Relaxed structures from a DFT study of CCC adsorbed on Al-terminated θ-CuAl2(001)

They can include metastable forms and reference structures, such as a clean host or a free molecule. Learned potentials proposed many of the starting structures, and made any amorphous part.

A slab (Al64C3Cu24), relaxed in rev-vdW-DF2 with the first 48 atoms held:
91
Lattice="12.0884 0 0 0 12.0884 0 0 0 22.5" pbc="T T F"
Al 3.979 0.957 6
Al 10.023 0.957 6
Al 0.957 2.065 6
Al 7.001 2.065 6
Al 5.088 3.979 6
Al 11.132 3.979 6
Al 2.065 5.088 6
Al 8.11 5.088 6
Al 3.979 7.001 6
Al 10.023 7.001 6
Al 0.957 8.11 6
Al 7.001 8.11 6
Al 5.088 10.023 6
Al 11.132 10.023 6
Al 2.065 11.132 6
Al 8.11 11.132 6
Cu 0 0 7.218
Cu 6.044 0 7.218
Cu 3.022 3.022 7.218
Cu 9.066 3.022 7.218
Cu 0 6.044 7.218
Cu 6.044 6.044 7.218
Cu 3.022 9.066 7.218
Cu 9.066 9.066 7.218
Al 2.065 0.957 8.435
Al 8.11 0.957 8.435
Al 5.088 2.065 8.435
Al 11.132 2.065 8.435
Al 0.957 3.979 8.435
Al 7.001 3.979 8.435
Al 3.979 5.088 8.435
Al 10.023 5.088 8.435
Al 2.065 7.001 8.435
Al 8.11 7.001 8.435
Al 5.088 8.11 8.435
Al 11.132 8.11 8.435
Al 0.957 10.023 8.435
Al 7.001 10.023 8.435
Al 3.979 11.132 8.435
Al 10.023 11.132 8.435
Cu 0 0 9.653
Cu 6.044 0 9.653
Cu 3.022 3.022 9.653
Cu 9.066 3.022 9.653
Cu 0 6.044 9.653
Cu 6.044 6.044 9.653
Cu 3.022 9.066 9.653
Cu 9.066 9.066 9.653
Al 3.986 0.966 10.803
Al 9.983 0.988 10.802
Al 0.96 2.082 10.823
Al 11.129 3.962 10.823
Al 2.105 5.057 10.802
Al 8.103 5.078 10.803
Al 3.975 6.973 10.782
Al 10.018 6.997 10.81
Al 7.009 8.161 10.756
Al 5.08 9.972 10.756
Al 2.07 11.136 10.81
Al 8.114 11.16 10.783
Al 6.977 2.049 10.908
Al 5.111 3.996 10.908
Al 0.945 8.1 10.855
Al 11.143 10.033 10.855
Cu 6.098 6.164 12.027
Cu 5.991 11.968 12.027
Cu 2.982 8.973 12.126
Cu 9.106 9.16 12.126
Cu 12.025 0.017 12.152
Cu 3.169 3.008 12.233
Cu 8.919 3.036 12.233
Cu 0.064 6.027 12.152
Al 2.056 0.88 13.096
Al 11.115 2.137 13.111
Al 0.973 3.906 13.111
Al 10.033 5.164 13.096
Al 2.364 6.674 13.063
Al 8.168 7.157 13.102
Al 5.097 8.123 13.136
Al 11.175 8.128 13.123
Al 0.913 10.004 13.123
Al 6.99 10.008 13.135
Al 3.921 10.975 13.102
Al 9.725 11.458 13.063
Al 7.674 1.05 13.54
Al 4.73 1.432 13.486
Al 7.359 4.612 13.486
Al 4.416 4.994 13.54
C 6.244 1.723 14.743
C 5.845 4.32 14.743
C 6.044 3.022 14.847

A slab (Al64C3Cu24), relaxed in rev-vdW-DF2 with the first 48 atoms held:
91
Lattice="12.0884 0 0 0 12.0884 0 0 0 22.5" pbc="T T F"
Al 3.979 0.957 6
Al 10.023 0.957 6
Al 0.957 2.065 6
Al 7.001 2.065 6
Al 5.088 3.979 6
Al 11.132 3.979 6
Al 2.065 5.088 6
Al 8.11 5.088 6
Al 3.979 7.001 6
Al 10.023 7.001 6
Al 0.957 8.11 6
Al 7.001 8.11 6
Al 5.088 10.023 6
Al 11.132 10.023 6
Al 2.065 11.132 6
Al 8.11 11.132 6
Cu 0 0 7.218
Cu 6.044 0 7.218
Cu 3.022 3.022 7.218
Cu 9.066 3.022 7.218
Cu 0 6.044 7.218
Cu 6.044 6.044 7.218
Cu 3.022 9.066 7.218
Cu 9.066 9.066 7.218
Al 2.065 0.957 8.435
Al 8.11 0.957 8.435
Al 5.088 2.065 8.435
Al 11.132 2.065 8.435
Al 0.957 3.979 8.435
Al 7.001 3.979 8.435
Al 3.979 5.088 8.435
Al 10.023 5.088 8.435
Al 2.065 7.001 8.435
Al 8.11 7.001 8.435
Al 5.088 8.11 8.435
Al 11.132 8.11 8.435
Al 0.957 10.023 8.435
Al 7.001 10.023 8.435
Al 3.979 11.132 8.435
Al 10.023 11.132 8.435
Cu 0 0 9.653
Cu 6.044 0 9.653
Cu 3.022 3.022 9.653
Cu 9.066 3.022 9.653
Cu 0 6.044 9.653
Cu 6.044 6.044 9.653
Cu 3.022 9.066 9.653
Cu 9.066 9.066 9.653
Al 5.118 10.015 10.731
Al 3.939 0.917 10.776
Al 9.989 0.93 10.801
Al 0.885 2.065 10.802
Al 6.945 2.103 10.765
Al 5.037 3.988 10.804
Al 2.096 5.096 10.85
Al 8.13 5.121 10.827
Al 3.988 7.013 10.835
Al 10.035 6.997 10.806
Al 7.022 8.104 10.832
Al 11.147 9.969 10.814
Al 2.067 11.103 10.829
Al 8.099 11.11 10.823
Al 11.107 4.006 10.867
Al 0.981 8.083 10.856
Cu 6.05 0.021 12.068
Cu 2.916 2.923 12.083
Cu 9.049 3.048 12.133
Cu 6.057 5.965 12.085
Cu 12.053 12.033 12.113
Cu 0.058 6.033 12.202
Cu 3.073 9.031 12.156
Cu 9.008 9.006 12.172
Al 6.857 3.743 13.025
Al 2.035 0.844 13.099
Al 8.14 0.968 13.081
Al 11.081 2.003 13.146
Al 0.833 3.845 13.094
Al 9.849 5.288 13.089
Al 11.142 8.117 13.137
Al 5.33 8.704 13.104
Al 0.93 9.943 13.122
Al 9.999 11.124 13.1
Al 3.988 11.178 13.118
Al 4.921 1.862 13.206
Al 2.236 6.887 13.174
Al 4.143 4.521 13.33
Al 7.307 10.42 13.407
Al 7.941 7.099 13.45
C 6.023 7.022 13.977
C 4.825 6.551 14.332
C 3.594 6.087 14.414

A slab (Al64C3Cu24), relaxed in rev-vdW-DF2 with the first 48 atoms held:
91
Lattice="12.0884 0 0 0 12.0884 0 0 0 22.5" pbc="T T F"
Al 3.979 0.957 6
Al 10.023 0.957 6
Al 0.957 2.065 6
Al 7.001 2.065 6
Al 5.088 3.979 6
Al 11.132 3.979 6
Al 2.065 5.088 6
Al 8.11 5.088 6
Al 3.979 7.001 6
Al 10.023 7.001 6
Al 0.957 8.11 6
Al 7.001 8.11 6
Al 5.088 10.023 6
Al 11.132 10.023 6
Al 2.065 11.132 6
Al 8.11 11.132 6
Cu 0 0 7.218
Cu 6.044 0 7.218
Cu 3.022 3.022 7.218
Cu 9.066 3.022 7.218
Cu 0 6.044 7.218
Cu 6.044 6.044 7.218
Cu 3.022 9.066 7.218
Cu 9.066 9.066 7.218
Al 2.065 0.957 8.435
Al 8.11 0.957 8.435
Al 5.088 2.065 8.435
Al 11.132 2.065 8.435
Al 0.957 3.979 8.435
Al 7.001 3.979 8.435
Al 3.979 5.088 8.435
Al 10.023 5.088 8.435
Al 2.065 7.001 8.435
Al 8.11 7.001 8.435
Al 5.088 8.11 8.435
Al 11.132 8.11 8.435
Al 0.957 10.023 8.435
Al 7.001 10.023 8.435
Al 3.979 11.132 8.435
Al 10.023 11.132 8.435
Cu 0 0 9.653
Cu 6.044 0 9.653
Cu 3.022 3.022 9.653
Cu 9.066 3.022 9.653
Cu 0 6.044 9.653
Cu 6.044 6.044 9.653
Cu 3.022 9.066 9.653
Cu 9.066 9.066 9.653
Al 2.108 11.194 10.746
Al 10.007 0.925 10.777
Al 3.99 1.014 10.835
Al 0.947 2.099 10.771
Al 6.971 2.087 10.838
Al 11.097 3.932 10.805
Al 2.057 5.096 10.834
Al 8.129 5.107 10.79
Al 3.97 7.007 10.78
Al 5.148 10.005 10.834
Al 11.185 10.001 10.772
Al 8.133 11.097 10.841
Al 5.063 4 10.866
Al 10.049 7.014 10.905
Al 1.007 8.093 10.941
Al 7.04 8.082 10.854
Cu 0.018 0.042 12.003
Cu 12.053 5.964 12.043
Cu 9.064 2.978 12.13
Cu 6.021 6.043 12.131
Cu 3.059 9.175 12.117
Cu 6.075 0 12.153
Cu 2.987 3.11 12.186
Cu 9.158 9.022 12.207
Al 8.252 0.783 13.063
Al 5.141 2.139 13.134
Al 6.999 3.992 13.139
Al 3.768 5.34 13.064
Al 8.164 6.886 13.124
Al 6.975 9.925 13.12
Al 3.9 11.342 13.053
Al 1.946 1.082 13.186
Al 11.005 1.831 13.204
Al 0.804 3.702 13.244
Al 5.082 8.101 13.164
Al 1.187 10.412 13.222
Al 10.213 11.06 13.207
Al 11.421 8.495 13.298
Al 9.889 4.926 13.35
Al 2.209 7.425 13.577
C 11.751 5.152 13.992
C 0.103 6.337 14.451
C 0.544 7.535 14.702

A slab (Al64C3Cu24), relaxed in rev-vdW-DF2 with the first 48 atoms held:
91
Lattice="12.0884 0 0 0 12.0884 0 0 0 22.5" pbc="T T F"
Al 3.979 0.957 6
Al 10.023 0.957 6
Al 0.957 2.065 6
Al 7.001 2.065 6
Al 5.088 3.979 6
Al 11.132 3.979 6
Al 2.065 5.088 6
Al 8.11 5.088 6
Al 3.979 7.001 6
Al 10.023 7.001 6
Al 0.957 8.11 6
Al 7.001 8.11 6
Al 5.088 10.023 6
Al 11.132 10.023 6
Al 2.065 11.132 6
Al 8.11 11.132 6
Cu 0 0 7.218
Cu 6.044 0 7.218
Cu 3.022 3.022 7.218
Cu 9.066 3.022 7.218
Cu 0 6.044 7.218
Cu 6.044 6.044 7.218
Cu 3.022 9.066 7.218
Cu 9.066 9.066 7.218
Al 2.065 0.957 8.435
Al 8.11 0.957 8.435
Al 5.088 2.065 8.435
Al 11.132 2.065 8.435
Al 0.957 3.979 8.435
Al 7.001 3.979 8.435
Al 3.979 5.088 8.435
Al 10.023 5.088 8.435
Al 2.065 7.001 8.435
Al 8.11 7.001 8.435
Al 5.088 8.11 8.435
Al 11.132 8.11 8.435
Al 0.957 10.023 8.435
Al 7.001 10.023 8.435
Al 3.979 11.132 8.435
Al 10.023 11.132 8.435
Cu 0 0 9.653
Cu 6.044 0 9.653
Cu 3.022 3.022 9.653
Cu 9.066 3.022 9.653
Cu 0 6.044 9.653
Cu 6.044 6.044 9.653
Cu 3.022 9.066 9.653
Cu 9.066 9.066 9.653
Al 2.128 11.175 10.746
Al 10.029 0.948 10.779
Al 4.036 0.968 10.835
Al 0.939 2.126 10.834
Al 5.109 3.95 10.838
Al 2.031 5.11 10.841
Al 8.129 5.107 10.79
Al 3.947 6.984 10.777
Al 6.955 8.075 10.805
Al 0.934 8.164 10.772
Al 5.121 10.014 10.771
Al 8.118 11.124 10.833
Al 7.022 2.041 10.866
Al 11.104 4.017 10.854
Al 10.037 7.027 10.905
Al 11.115 10.074 10.941
Cu 8.987 9.032 12.043
Cu 3.065 9.083 12.004
Cu 0.109 0.038 12.117
Cu 9.065 2.999 12.131
Cu 6.001 6.042 12.129
Cu 3.023 3.052 12.153
Cu 12.045 6.135 12.206
Cu 6.132 12.055 12.186
Al 8.361 0.747 13.064
Al 2.277 0.878 13.054
Al 5.162 2.12 13.133
Al 0.86 3.953 13.121
Al 7.015 3.978 13.14
Al 9.908 5.142 13.123
Al 3.807 5.229 13.064
Al 11.124 2.061 13.162
Al 1.995 7.188 13.205
Al 4.857 7.985 13.2
Al 6.728 9.874 13.244
Al 1.345 10.252 13.219
Al 4.104 11.012 13.186
Al 7.949 6.869 13.35
Al 11.517 8.398 13.296
Al 10.447 11.278 13.575
C 8.177 8.73 13.991
C 9.361 9.171 14.45
C 10.559 9.614 14.701

A slab (Al64C3Cu24), relaxed in rev-vdW-DF2 with the first 48 atoms held:
91
Lattice="12.0884 0 0 0 12.0884 0 0 0 22.5" pbc="T T F"
Al 3.979 0.957 6
Al 10.023 0.957 6
Al 0.957 2.065 6
Al 7.001 2.065 6
Al 5.088 3.979 6
Al 11.132 3.979 6
Al 2.065 5.088 6
Al 8.11 5.088 6
Al 3.979 7.001 6
Al 10.023 7.001 6
Al 0.957 8.11 6
Al 7.001 8.11 6
Al 5.088 10.023 6
Al 11.132 10.023 6
Al 2.065 11.132 6
Al 8.11 11.132 6
Cu 0 0 7.218
Cu 6.044 0 7.218
Cu 3.022 3.022 7.218
Cu 9.066 3.022 7.218
Cu 0 6.044 7.218
Cu 6.044 6.044 7.218
Cu 3.022 9.066 7.218
Cu 9.066 9.066 7.218
Al 2.065 0.957 8.435
Al 8.11 0.957 8.435
Al 5.088 2.065 8.435
Al 11.132 2.065 8.435
Al 0.957 3.979 8.435
Al 7.001 3.979 8.435
Al 3.979 5.088 8.435
Al 10.023 5.088 8.435
Al 2.065 7.001 8.435
Al 8.11 7.001 8.435
Al 5.088 8.11 8.435
Al 11.132 8.11 8.435
Al 0.957 10.023 8.435
Al 7.001 10.023 8.435
Al 3.979 11.132 8.435
Al 10.023 11.132 8.435
Cu 0 0 9.653
Cu 6.044 0 9.653
Cu 3.022 3.022 9.653
Cu 9.066 3.022 9.653
Cu 0 6.044 9.653
Cu 6.044 6.044 9.653
Cu 3.022 9.066 9.653
Cu 9.066 9.066 9.653
Al 3.944 0.957 10.807
Al 10.017 1.003 10.784
Al 0.93 2.117 10.816
Al 6.994 2.109 10.819
Al 5.089 4.006 10.832
Al 2.076 5.117 10.819
Al 8.108 5.086 10.806
Al 10.007 6.984 10.844
Al 0.977 8.082 10.814
Al 6.99 8.127 10.825
Al 5.077 10.024 10.781
Al 11.198 9.959 10.756
Al 8.114 11.184 10.803
Al 11.076 4.011 10.892
Al 3.996 7.02 10.856
Al 2.081 11.112 10.852
Cu 9.066 9.087 11.972
Cu 0.094 0.024 12.122
Cu 6.006 0.097 12.067
Cu 3.016 3.065 12.115
Cu 9.039 2.96 12.233
Cu 6.089 6.13 12.18
Cu 12.017 6.083 12.19
Cu 3.021 9.054 12.166
Al 10.069 11.309 12.831
Al 2.177 0.941 13.108
Al 5.096 2.149 13.11
Al 11.206 2.095 13.131
Al 0.927 3.986 13.123
Al 3.985 5.133 13.133
Al 9.8 5.208 13.093
Al 2.086 6.945 13.13
Al 5.221 8.294 13.093
Al 0.822 9.864 13.058
Al 6.943 10.251 13.137
Al 3.997 11.14 13.136
Al 6.964 4.001 13.151
Al 7.966 0.929 13.316
Al 8.055 7.181 13.426
Al 11.005 8.077 13.413
C 9.18 8.772 14.065
C 8.588 11.361 14.347
C 8.892 10.077 14.371
